Relaxed structures from a DFT study of CH3N(CH2)CH3 adsorbed on Al/Ir-terminated IrAl(110)

They can include metastable forms and reference structures, such as a clean host or a free molecule. Learned potentials proposed many of the starting structures, and made any amorphous part.

A slab (Al32C3H8Ir32N), relaxed in rev-vdW-DF2 with the first 32 atoms held:
76
Lattice="10.4141 0 0 -3.4714 9.8185 0 0 0 22.5" pbc="T T F"
Ir 0.868 1.227 6
Al 3.471 1.227 6
Ir 6.075 1.227 6
Al 8.678 1.227 6
Al 0 3.682 6
Ir 2.603 3.682 6
Al 5.207 3.682 6
Ir 7.81 3.682 6
Ir -0.868 6.136 6
Al 1.736 6.136 6
Ir 4.339 6.136 6
Al 6.943 6.136 6
Al -1.736 8.591 6
Ir 0.868 8.591 6
Al 3.471 8.591 6
Ir 6.075 8.591 6
Al 0 0 8.126
Ir 2.603 0 8.126
Al 5.207 0 8.126
Ir 7.81 0 8.126
Ir -0.868 2.455 8.126
Al 1.736 2.455 8.126
Ir 4.339 2.455 8.126
Al 6.943 2.455 8.126
Al -1.736 4.909 8.126
Ir 0.868 4.909 8.126
Al 3.471 4.909 8.126
Ir 6.075 4.909 8.126
Ir -2.603 7.364 8.126
Al 0 7.364 8.126
Ir 2.603 7.364 8.126
Al 5.207 7.364 8.126
Ir 0.869 1.222 10.195
Ir 6.076 1.228 10.2
Ir 2.601 3.687 10.204
Ir 7.804 3.684 10.193
Ir -0.87 6.137 10.195
Ir 4.312 6.147 10.21
Ir 0.906 8.568 10.209
Ir 6.076 8.599 10.195
Al 3.475 1.222 10.269
Al 8.681 1.235 10.265
Al -0.009 3.669 10.259
Al 5.194 3.686 10.279
Al 1.74 6.13 10.308
Al 6.94 6.14 10.261
Al -1.725 8.592 10.273
Al 3.475 8.597 10.304
Ir 2.608 0.003 12.272
Ir 7.835 0.043 12.281
Ir 4.32 2.458 12.283
Ir 9.535 2.455 12.279
Ir 0.827 4.871 12.261
Ir 6.055 4.934 12.258
Ir 7.807 7.366 12.276
Ir 2.57 7.368 12.411
Al 5.213 7.39 12.406
Al 0.018 0.015 12.535
Al 5.21 0.013 12.501
Al 1.726 2.435 12.499
Al 6.931 2.482 12.513
Al 8.647 4.9 12.516
Al -0.023 7.364 12.469
Al 3.469 4.888 12.759
C 2.995 6.92 14.477
N 3.302 5.455 14.739
H 1.249 4.945 14.833
H 3.828 7.516 14.874
H 5.379 5.746 15.048
H 2.099 7.191 15.053
C 2.168 4.799 15.426
H 2.361 3.719 15.507
C 4.522 5.287 15.562
H 4.729 4.215 15.682
H 2.033 5.232 16.432
H 4.38 5.758 16.55

A slab (Al32C3H8Ir32N), relaxed in rev-vdW-DF2 with the first 32 atoms held:
76
Lattice="10.4141 0 0 -3.4714 9.8185 0 0 0 22.5" pbc="T T F"
Ir 0.868 1.227 6
Al 3.471 1.227 6
Ir 6.075 1.227 6
Al 8.678 1.227 6
Al 0 3.682 6
Ir 2.603 3.682 6
Al 5.207 3.682 6
Ir 7.81 3.682 6
Ir -0.868 6.136 6
Al 1.736 6.136 6
Ir 4.339 6.136 6
Al 6.943 6.136 6
Al -1.736 8.591 6
Ir 0.868 8.591 6
Al 3.471 8.591 6
Ir 6.075 8.591 6
Al 0 0 8.126
Ir 2.603 0 8.126
Al 5.207 0 8.126
Ir 7.81 0 8.126
Ir -0.868 2.455 8.126
Al 1.736 2.455 8.126
Ir 4.339 2.455 8.126
Al 6.943 2.455 8.126
Al -1.736 4.909 8.126
Ir 0.868 4.909 8.126
Al 3.471 4.909 8.126
Ir 6.075 4.909 8.126
Ir -2.603 7.364 8.126
Al 0 7.364 8.126
Ir 2.603 7.364 8.126
Al 5.207 7.364 8.126
Ir 6.104 1.2 10.212
Ir 0.841 1.257 10.203
Ir 2.599 3.683 10.2
Ir 7.848 3.667 10.203
Ir -0.865 6.133 10.2
Ir 4.335 6.141 10.197
Ir 0.874 8.588 10.197
Ir 6.039 8.609 10.212
Al 3.469 1.227 10.254
Al 8.677 1.225 10.303
Al 0.008 3.694 10.318
Al 5.204 3.686 10.282
Al 1.733 6.134 10.265
Al 6.944 6.134 10.255
Al -1.731 8.589 10.282
Al 3.463 8.579 10.33
Ir 2.629 0.029 12.273
Ir 4.317 2.424 12.273
Ir 0.89 4.94 12.302
Ir 6.093 4.943 12.272
Ir 2.566 7.309 12.305
Ir 7.79 7.333 12.274
Ir 7.849 0.052 12.438
Al 6.875 2.525 12.375
Al -3.383 9.776 12.373
Ir 9.484 2.37 12.451
Al 1.714 2.475 12.512
Al -1.709 4.896 12.515
Al 3.5 4.881 12.54
Al -0.035 7.382 12.54
Al 5.169 7.356 12.474
Al 1.741 9.78 12.475
C 9.137 1.812 14.493
N 8.227 0.589 14.593
H 6.472 1.775 14.873
H 6.386 9.06 14.893
H -0.335 1.57 15.003
H 8.66 2.634 15.045
C 6.993 0.931 15.347
H 6.318 0.065 15.355
H 4.783 8.437 15.373
C 5.428 9.327 15.36
H 7.259 1.209 16.383
H 5.614 9.668 16.394

A slab (Al32C3H8Ir32N), relaxed in rev-vdW-DF2 with the first 32 atoms held:
76
Lattice="10.4141 0 0 -3.4714 9.8185 0 0 0 22.5" pbc="T T F"
Ir 0.868 1.227 6
Al 3.471 1.227 6
Ir 6.075 1.227 6
Al 8.678 1.227 6
Al 0 3.682 6
Ir 2.603 3.682 6
Al 5.207 3.682 6
Ir 7.81 3.682 6
Ir -0.868 6.136 6
Al 1.736 6.136 6
Ir 4.339 6.136 6
Al 6.943 6.136 6
Al -1.736 8.591 6
Ir 0.868 8.591 6
Al 3.471 8.591 6
Ir 6.075 8.591 6
Al 0 0 8.126
Ir 2.603 0 8.126
Al 5.207 0 8.126
Ir 7.81 0 8.126
Ir -0.868 2.455 8.126
Al 1.736 2.455 8.126
Ir 4.339 2.455 8.126
Al 6.943 2.455 8.126
Al -1.736 4.909 8.126
Ir 0.868 4.909 8.126
Al 3.471 4.909 8.126
Ir 6.075 4.909 8.126
Ir -2.603 7.364 8.126
Al 0 7.364 8.126
Ir 2.603 7.364 8.126
Al 5.207 7.364 8.126
Ir 0.865 1.231 10.2
Ir 6.08 1.223 10.197
Ir 2.566 3.697 10.203
Ir 7.815 3.68 10.2
Ir -0.841 6.106 10.203
Ir 4.311 6.164 10.212
Ir 0.904 8.573 10.212
Ir 6.069 8.594 10.197
Al 3.471 1.229 10.255
Al 8.68 1.23 10.265
Al -0.009 3.67 10.318
Al 5.21 3.678 10.282
Al 1.737 6.139 10.303
Al 6.945 6.136 10.255
Al -1.74 8.593 10.282
Al 3.48 8.603 10.33
Ir 2.625 0.031 12.273
Ir 7.848 0.054 12.305
Ir 4.32 2.421 12.273
Ir 9.524 2.424 12.302
Ir 6.097 4.939 12.273
Ir 7.784 7.335 12.272
Al 3.539 4.839 12.373
Ir 2.566 7.31 12.438
Al -0.089 7.405 12.375
Al 5.245 0.008 12.475
Al 1.709 2.468 12.513
Al 6.914 2.482 12.54
Al -1.715 4.889 12.513
Ir 0.928 4.995 12.451
Al 5.202 7.402 12.475
Al -3.436 9.8 12.54
C 1.299 5.533 14.493
N 2.191 6.769 14.594
H 3.964 5.611 14.878
H 0.538 8.091 14.889
H 1.799 4.714 15.03
H 0.36 5.752 15.019
C 3.428 6.447 15.35
H 4.089 7.325 15.36
C 1.5 7.84 15.359
H 2.129 8.74 15.372
H 3.165 6.166 16.386
H 1.317 7.497 16.393
